Relaxed structures: amorphous Ge5S46Te44Se5

A learned potential made each cell by melting and quenching, and DFT then relaxed it at 0 K.

A cell of the glass, with its volume free (5 Ge, 46 S, 5 Se and 44 Te atoms), relaxed in r2SCAN+rVV10:
100
Lattice="14.58 0 0 0 14.58 0 0 0 14.58" pbc="T T T"
Te 9.726 6.093 0.093
Te 2.93 3.536 0.28
S 5.306 4.398 0.345
S 10.142 11.631 0.262
Te 10.679 1.655 0.554
Ge 2.663 8.317 0.645
Te 14.523 2.505 0.66
Te 6.586 2.422 0.816
Te 2.978 14.03 1.485
S 12.788 6.985 1.599
Te 8.081 14.216 1.796
Te 5.773 7.484 1.874
S 3.087 10.125 1.918
Te 5.561 10.297 1.932
S 1.795 6.786 2.039
Te 8.946 9.932 2.149
Se 8.683 4.998 2.165
S 5.95 13.41 2.481
Te 0.557 0.031 2.607
S 3.068 3.232 2.71
S 12.523 5.229 2.653
Se 14.341 4.042 2.812
Ge 14.521 7.784 2.771
S 14.503 10.023 2.811
Te 4.528 1.255 2.938
S 11.823 12.573 2.922
S 8.637 1.185 3.637
S 7.986 8.278 3.885
Se 11.861 14.573 3.97
Te 9.499 6.434 4.109
S 11.205 11.206 4.283
S 5.345 5.822 4.686
S 9.857 0.139 4.887
S 14.101 7.391 4.93
Ge 14.381 9.637 5.031
Te 1.016 13.272 5.09
S 11.694 3.908 5.479
Te 3.765 13.608 5.705
S 3.892 6.707 5.802
Te 14.547 1.546 5.945
Te 7.657 11.475 5.936
S 6.499 4.713 5.998
Se 12.635 11.007 5.964
Te 2.178 4.992 6.113
S 1.716 9.99 6.143
Te 5.238 2.674 6.201
Te 5.408 9.963 6.27
S 10.043 3.307 6.478
S 13.417 3.792 6.58
Te 6.894 14.034 6.575
S 10.227 7.343 7.123
S 3.408 3.496 7.568
S 12.103 7.751 7.674
Te 1.384 8.337 7.9
S 11.443 0.411 8.043
Te 9.426 5.105 8.113
S 10.802 13.101 8.106
Te 6.764 8.45 8.164
Te 13.95 0.339 8.343
Te 2.91 13.695 8.457
S 13.382 10.968 9.032
S 9.872 10.118 9.35
Ge 11.893 9.319 9.389
Te 7.092 14.177 9.424
Te 4.651 0.969 9.532
Te 11.962 4.838 9.475
S 4.276 6.183 9.513
S 0.135 5.18 9.741
S 5.065 7.992 9.854
Te 0.901 10.198 9.917
S 5.832 4.827 10.088
Te 0.788 2.338 10.437
Te 10.302 12.598 10.539
S 4.856 11.371 10.595
Te 8.486 7.135 11.017
S 12.473 8.009 11.14
Te 11.555 0.582 11.185
S 6.741 10.902 11.339
Te 1.971 14.523 11.456
Te 10.238 4.91 11.703
S 6.659 5.599 11.731
Ge 0.918 5.476 11.793
S 2.318 3.741 11.941
S 3.625 10.384 11.877
S 2.293 7.305 11.993
Te 14.525 12.657 12.099
Te 7.656 14.215 12.728
Te 12.584 9.506 13.007
Te 9.899 10.288 12.959
S 6.825 11.86 13.121
Te 5.312 0.993 13.291
S 1.389 8.587 13.325
S 3.292 11.932 13.323
Se 9.023 2.428 13.427
S 14.065 5.853 13.442
Te 12.545 3.947 13.737
Te 12.403 14.403 13.67
S 1.394 11.799 13.946
S 4.497 7.415 14.367
Te 8.038 8.435 14.497

A cell of the glass, with its volume free (5 Ge, 46 S, 5 Se and 44 Te atoms), relaxed in r2SCAN+rVV10:
100
Lattice="14.546 0 0 0 14.546 0 0 0 14.546" pbc="T T T"
Te 9.009 10.92 0.428
S 9.682 8.6 0.515
Te 11.224 5.365 0.979
S 3.104 12.598 1.301
S 6.08 2.894 1.412
S 12.91 7.217 1.411
S 12.467 10.891 1.479
S 11.121 0.262 1.714
S 5.915 0.843 1.699
S 14.173 2.211 1.752
Ge 11.512 8.873 1.818
Te 6.13 9.272 2.24
Te 1.749 3.318 2.311
S 9.388 14.081 2.349
Te 5.851 6.303 2.423
Se 2.222 7.406 2.359
S 4.896 3.756 2.862
Se 4.312 12.578 3.167
Te 12.519 3.179 3.381
S 14.457 13.059 3.404
Te 0.632 5.596 3.527
Te 8.719 4.404 3.61
S 8.914 6.804 3.789
Te 8.226 1.117 3.897
S 11.092 9.189 4.009
S 7.65 11.801 4.162
Te 3.926 0.217 4.382
S 0.249 9.224 4.532
Te 12.521 14.096 4.47
Te 4.727 9.435 4.561
Te 11.142 6.858 4.837
S 13.476 1.693 5.092
Te 0.876 11.588 5.095
S 10.474 4.094 5.198
Te 9.835 11.633 5.328
S 2.023 5.695 5.411
Te 5.398 6.82 5.391
S 6.237 11.482 5.513
Te 6.515 3.788 5.701
Te 10.005 1.033 6.005
S 13.726 8.35 6.025
S 2.371 14.049 6.112
Te 3.351 3.377 6.899
S 9.247 13.441 6.852
Te 8.063 7.62 6.99
S 2.485 10.488 7.444
Te 12.822 11.618 7.426
S 0.885 3.351 7.455
Te 0.82 7.38 7.572
Te 3.504 12.646 7.786
Te 6.138 0.567 7.878
Te 7.865 4.386 8.035
Te 14.228 14.482 8.08
Te 10.751 7.409 8.257
S 3.727 5.444 8.365
S 11.868 0.503 8.663
Se 3.972 1.684 8.75
S 9.425 10.837 8.817
S 0.619 2.054 8.962
Te 11.491 4.235 8.969
Te 6.413 7.822 9.158
Se 5.658 10.282 9.322
Te 0.536 11.115 9.272
Te 7.925 1.884 9.419
S 11.359 10.839 9.368
S 8.509 12.42 9.77
Te 14.245 8.414 9.92
S 11.856 1.936 10.049
Te 13.738 5.314 10.272
Te 3.109 4.672 10.519
Te 10.316 7.948 10.941
S 13.482 12.057 11.153
Te 8.466 5.992 11.293
S 3.135 8.211 11.319
Te 6.993 11.278 11.27
Se 2.175 14.061 11.37
Te 3.088 10.626 11.526
S 5.285 4.3 11.55
S 9.685 3.971 11.904
S 0.514 2.815 12.281
S 5 7.969 12.265
S 12.928 5.794 12.434
Ge 0.556 12.69 12.499
S 6.237 0.928 12.62
Te 10.608 11.671 12.882
Te 8.232 14.082 13.021
Ge 1.397 0.998 13.077
Ge 5.012 5.882 13.148
S 1.54 10.865 13.388
Te 10.54 1.17 13.776
Te 13.317 3.866 14.035
S 3.027 5.272 13.953
S 12.748 10.948 14.035
S 14.507 14.12 14.1
Te 8.944 3.4 14.198
Ge 4.864 0.365 14.289
S 3.104 1.733 14.362
S 4.509 12.697 14.361
S 6.753 5.93 14.513
Te 1.802 7.275 14.476

A cell of the glass, with its volume free (5 Ge, 46 S, 5 Se and 44 Te atoms), relaxed in r2SCAN+rVV10:
100
Lattice="14.5751 0 0 0 14.5751 0 0 0 14.5751" pbc="T T T"
Te 2.571 7.18 0.1
S 12.643 11.384 0.317
S 4.483 10.042 0.411
S 1.234 11.202 0.753
S 0.637 4.091 0.89
S 13.25 4.783 0.908
Ge 3.338 11.928 0.909
S 7.353 8.09 1.013
Se 7.896 4.012 1.094
Ge 6.602 10.221 1.089
S 10.835 11.819 1.203
S 8.778 0.521 1.609
S 14.124 1.221 1.778
S 3.466 1.931 2.007
Te 10.201 2.353 2.296
S 8.923 8.204 2.286
Te 6.104 13.259 2.657
S 4.68 7.458 2.852
Te 0.875 10.075 2.89
S 3.712 3.61 3.013
S 3.773 12.629 2.988
S 7.086 11.1 3.073
Te 12.251 0.585 3.211
S 11.946 7.13 3.277
Te 12.9 4.798 3.36
Se 6.165 5.909 3.425
Te 1.712 0.796 3.608
Se 13.508 11.413 3.807
Te 1.213 6.14 3.876
S 3.256 7.749 4.238
Te 8.162 7.249 4.534
Te 10.198 12.672 4.469
S 0.959 2.645 4.675
S 10.82 7.444 4.905
Te 5.216 2.984 5.012
S 8.33 1.111 5.19
S 10.137 4.08 5.198
Te 4.052 0.495 5.503
S 8.337 4.787 5.543
Te 14.527 13.129 5.539
Te 0.03 7.907 5.597
S 10.056 0.148 5.718
Se 5.1 10.301 5.695
Te 2.665 11.382 5.868
Te 9.343 10.734 6.41
Te 12.01 4.918 6.687
Te 2.591 4.994 6.759
Te 5.098 8.043 6.906
Te 13.079 2.417 7.121
Te 7.079 1.524 7.29
Te 12.096 10.259 7.603
Te 12.691 12.874 7.729
Te 2.449 1.925 7.796
Se 1.23 7.027 7.779
S 0.91 0.2 7.941
S 8.646 6.83 8.08
Te 8.368 12.669 8.107
S 4.296 5.099 8.511
Te 1.437 11.447 8.466
Te 7.111 8.89 8.632
Te 5.719 11.614 8.605
S 0.034 9.534 8.669
Te 8.824 3.195 8.903
S 10.351 7.483 9.07
S 1.23 3.357 9.601
S 3.228 10.498 9.683
Te 12.663 1.875 9.812
Te 4.88 0.987 9.891
Te 10.061 0.952 9.957
S 9.902 9.144 10.18
Te 2.927 6.187 10.322
Te 13.017 5.081 10.708
S 13.125 7.54 11
S 1.452 2.286 11.326
Te 10.302 5 11.252
Te 6.409 11.61 11.315
Te 0.773 13.477 11.262
Te 6.975 14.327 11.274
S 4.745 7.381 11.356
S 13.76 11.654 11.535
S 7.045 4.876 11.64
Te 3.772 2.498 11.986
Te 3.267 12.326 11.985
Te 8.572 8.433 12.106
S 6.969 2.915 12.192
S 10.288 12.154 12.232
Te 1.591 8.423 12.427
S 13.777 8.112 12.835
S 10.596 3.346 13.001
Ge 12.348 12.562 13.001
Te 5.503 6.024 13.227
S 12.579 0.19 13.268
Ge 8.545 2.837 13.837
S 10.242 8.838 13.778
S 1.654 4.992 13.988
Te 0.262 0.077 14.118
S 8.908 0.589 14.143
Ge 9.69 10.99 14.053
S 3.697 13.616 14.106
S 7.565 11.641 14.212

A cell of the glass, with its volume free (5 Ge, 46 S, 5 Se and 44 Te atoms), relaxed in r2SCAN+rVV10:
100
Lattice="14.4869 0 0 0 14.4869 0 0 0 14.4869" pbc="T T T"
Se 7.453 3.895 0.084
Te 10.686 11.259 0.221
Ge 4.444 10.852 0.335
S 14.057 10.612 0.377
S 11.542 4.412 0.796
Se 0.553 13.919 0.893
Te 3.816 3.53 0.981
S 2.449 5.619 1.028
S 5.872 12.245 1.337
S 0.496 5.245 1.381
Te 10.358 7.322 1.418
S 2.943 9.936 1.731
S 11.919 14.122 2.158
Te 4.248 13.696 2.356
Te 8.213 0.673 2.637
S 6.127 9.116 2.623
S 11.295 4.075 2.782
S 0.969 14.439 2.947
S 8.73 6.6 2.953
Te 0.063 2.384 3.067
Te 8.874 4.119 3.232
Te 9.981 13.089 3.223
S 7.887 9.661 3.458
Se 0.097 5.179 3.592
Te 13.013 7.75 3.642
S 12.331 10.158 3.645
Te 3.17 2.553 3.749
Te 5.254 7.091 3.677
S 14.109 11.126 3.726
Te 3.184 12.046 4.299
S 5.266 3.649 4.597
Te 7.508 11.548 4.972
S 13.632 1.547 5.188
S 6.174 2.178 5.629
S 12.347 3.045 5.855
S 10.207 8.638 6.031
Te 9.783 0.792 6.073
Te 5.149 8.265 6.112
Te 0.09 11.43 6.112
Te 9.225 4.517 6.203
S 2.583 2.13 6.302
Te 12.288 13.021 6.251
S 3.641 13.434 6.273
Te 12.418 7.191 6.364
S 2.004 0.18 6.486
Te 8.403 7.11 6.5
Te 2.583 9.131 6.539
S 7.75 14.316 6.887
Te 0.277 5.441 7.085
Te 8.153 10.416 7.445
Te 5.09 2.094 7.906
S 12.494 3.092 7.859
Te 3.851 4.9 8.109
S 5.936 11.353 8.182
Te 1.878 7.196 8.456
Te 10.812 1.256 8.759
S 5.836 6.024 8.799
Te 11.907 12.579 8.968
Te 12.566 9.864 9.091
S 7.185 2.491 9.204
S 10.932 7.044 9.323
Te 1.582 12.44 9.277
Te 8.584 13.637 9.269
Te 9.329 5.299 9.356
Te 1.522 2.754 9.997
S 4.092 9.342 10.341
Te 0.578 10.18 10.341
Ge 5.945 10.591 10.281
Te 13.089 5.817 10.362
S 7.227 0.936 10.471
S 3.426 1.646 10.646
S 14.286 0.836 10.717
Se 8.059 9.589 10.739
Te 6.383 5.943 11.214
S 0.989 13.834 11.25
S 9.503 4.023 11.506
Te 11.177 2.301 11.559
S 9.612 13.077 11.693
Te 0.934 4.727 11.83
S 6.026 12.25 11.804
S 4.152 6.164 12.073
Te 11.528 10.299 12.142
Ge 8.118 11.515 12.184
Ge 3.944 8.382 12.378
S 12.035 6.182 12.512
Te 5.867 2.935 12.697
S 1.833 8.349 13.115
S 2.975 11.736 13.38
Te 12.931 8.283 13.478
S 8.877 6.953 13.789
Se 5.677 9.065 13.821
S 2.184 0.456 14.175
S 5.608 1.01 14.181
S 1.892 2.434 14.248
Te 12.632 2.427 14.229
S 8.352 10.851 14.321
Te 11.201 14.203 14.293
Te 8.105 0.393 14.357
S 7.183 6.121 14.446
Ge 1.611 10.229 14.396

A cell of the glass, with its volume free (5 Ge, 46 S, 5 Se and 44 Te atoms), relaxed in r2SCAN+rVV10:
100
Lattice="14.6074 0 0 0 14.6074 0 0 0 14.6074" pbc="T T T"
S 3.838 5.024 0.008
S 8.61 2.238 0.062
S 7.311 5.767 0.05
Te 3.365 7.461 0.172
S 13.858 7.036 0.333
Te 11.194 13.499 0.643
Te 0.207 10.962 0.659
S 3.445 0.752 0.972
S 5.734 11.287 1.586
S 7.518 12.347 1.599
S 3.961 4.202 1.823
Te 1.132 7.418 1.792
Te 2.049 13.608 1.944
S 7.232 14.32 1.968
Te 1.651 3.544 2.586
Se 12.566 12.45 2.614
S 9.892 7.218 2.658
Te 5.515 7.598 2.946
Te 13.926 1.316 3.195
Te 9.706 3.446 3.269
S 2.851 10.106 3.454
S 7.445 2.721 3.646
Te 9.835 9.357 3.62
Te 12.618 9.704 3.724
S 3.383 8.221 3.992
Te 8.154 0.397 4.368
Se 2.58 13.424 4.411
S 13.256 7.461 4.516
Te 13.533 3.585 4.608
Te 9.945 5.732 4.738
Te 4.345 11.588 4.73
Te 12.013 14.082 4.729
S 5.723 14.569 4.899
Te 3.164 2.635 4.998
S 6.701 7.802 5.061
Te 2.798 5.345 5.309
S 10.181 11.911 5.403
S 8.244 12.55 5.485
S 6.745 5.944 5.919
Te 0.484 11.407 6.417
S 13.225 7.596 6.596
Se 0.201 0.366 6.736
S 5.323 0.111 6.866
Te 0.063 2.914 7.079
S 10.688 11.21 7.224
Te 11.339 0.877 7.279
Te 5.032 2.666 7.289
S 13.285 5.677 7.269
Te 4.686 5.809 7.281
Te 8.61 1.143 7.404
Te 10.76 4.392 7.443
Te 1.536 9.025 7.363
S 8.392 3.512 7.728
Te 10.31 8.46 7.653
S 7.904 8.792 8.171
Te 3.972 9.801 8.402
Te 2.155 0.094 8.482
Te 13.449 12.047 8.538
S 10.055 6.214 8.799
S 2.025 6.311 8.774
S 7.698 10.415 9.343
Te 14.201 6.441 10.095
Te 0.878 12.813 10.248
Te 13.569 1.275 10.341
Te 1.539 2.42 10.32
Te 10.189 13.052 10.334
S 12.271 3.275 10.356
Te 4.949 2.468 10.544
Te 7.133 13.661 10.512
Se 4.504 14.56 10.477
Ge 2.871 7.08 10.641
S 3.417 9.259 10.702
S 8.616 2.033 11.05
S 11.884 9.554 11.112
S 4.547 5.699 11.281
Te 6.573 7.035 11.289
S 9.004 4.004 11.502
Te 8.09 9.79 11.681
S 12.315 6.389 11.902
S 13.715 9.725 11.916
S 1.131 6.853 12.047
Te 11.096 0.19 12.296
Ge 12.856 4.313 12.272
Te 10.551 11.077 12.591
Ge 7.422 1.531 12.905
S 7.258 13.891 12.904
S 5.479 2.576 12.974
Te 0.798 3.937 12.959
Se 2.017 10.606 13.333
Te 13.119 12.966 13.33
Te 2.304 0.548 13.47
S 3.745 11.956 13.523
Ge 9.727 3.851 13.612
S 6.631 7.431 13.699
S 0.233 1.683 13.882
S 11.864 3.36 14.052
Ge 13.316 9.076 14.114
S 5.346 10.86 14.207
S 9.369 5.863 14.52
S 11.192 9.417 14.513

A cell of the glass, with its volume free (5 Ge, 46 S, 5 Se and 44 Te atoms), relaxed in r2SCAN+rVV10:
100
Lattice="14.5351 0 0 0 14.5351 0 0 0 14.5351" pbc="T T T"
Te 4.665 14.496 0.237
Te 3.767 4.711 0.279
Se 13.173 11.364 0.849
Te 11.394 4.24 0.85
Te 2.634 8.633 1.011
S 2.148 11.037 0.998
Te 14.094 3.157 1.16
Te 12.461 7.469 1.226
Te 9.499 8.355 1.406
Te 2.678 2.481 1.537
S 10.041 2.293 1.629
S 7.997 13.036 1.766
S 5.181 5.341 2.142
Te 10.897 11.445 2.101
Se 6.55 0.069 2.15
S 7.22 9.313 2.261
Te 6.62 3.421 2.438
Te 8.747 5.951 2.582
S 13.543 14.494 2.836
Te 1.173 7.37 2.92
Ge 2.165 11.776 3.111
S 2.178 13.977 3.174
S 11.577 14.45 3.308
Te 7.68 11.293 3.446
S 10.706 1.824 3.496
Te 11.283 5.255 3.743
S 0.301 10.793 3.927
Te 11.234 9.395 3.951
Te 2.449 3.64 4.172
Te 14.047 3.815 4.214
S 3.926 10.949 4.221
Te 5.103 2.256 4.504
S 2.998 7.275 4.546
Te 0.299 14.471 4.983
Ge 2.923 9.332 5.38
S 11.502 11.279 5.65
S 8.595 13.692 5.612
S 0.835 10.104 5.788
Te 7.908 8.409 5.874
S 10.588 5.383 6.193
Te 6.216 6.045 6.15
Te 8.422 4.297 6.255
Te 12.354 0.638 6.377
S 14.296 6.737 6.408
S 5.57 3.464 6.516
S 8.43 0.938 6.593
S 5.076 14.128 6.674
Te 11.52 7.972 7.033
Te 6.14 10.339 7.013
Te 2.47 3.962 7.245
Te 14.159 4.009 7.256
S 4.141 8.994 7.255
S 12.301 10.326 7.296
Te 9.284 12.097 7.342
S 2.377 12.604 7.437
S 0.666 7.684 7.932
S 9.215 8.161 7.898
Ge 6.786 0.255 7.993
S 13.914 1.561 7.951
S 4.345 12.668 7.989
S 7.558 12.97 8.995
S 1.285 13.283 9.069
Te 2.744 6.039 9.327
Te 2.005 1.063 9.378
S 5.795 1.682 9.395
S 10.527 3.293 9.387
S 6.34 7.828 9.836
S 7.724 4.905 9.981
Te 13.657 7.47 9.964
Se 10.561 10.061 10.023
S 9.39 1.783 10.13
Te 2.018 10.457 10.269
Ge 7.377 2.772 10.547
S 11.389 13.378 10.543
S 12.575 0.368 10.802
Te 12.727 11.255 10.848
S 4.131 4.924 11.041
Ge 6.106 5.97 11.11
Te 5.636 9.662 11.247
S 3.35 0.547 11.329
Te 14.183 3.404 11.375
Te 1.458 7.961 11.433
Te 11.357 4.086 11.647
S 9.587 8.909 11.633
S 11.339 6.355 11.758
S 7.856 14.189 12.086
S 2.325 11.508 12.403
S 6.498 2.719 12.621
S 4.399 8.56 12.819
Te 8.03 10.279 12.838
Te 0.458 13.002 12.843
Se 1.939 0.629 13.001
Te 6.004 12.876 13.058
Se 12.571 0.708 13.24
S 6.579 6.307 13.303
S 8.863 0.5 13.625
Te 0.355 4.869 13.557
Te 7.915 4.307 13.703
Te 12.74 9.407 13.793
Te 10.845 13.608 13.92
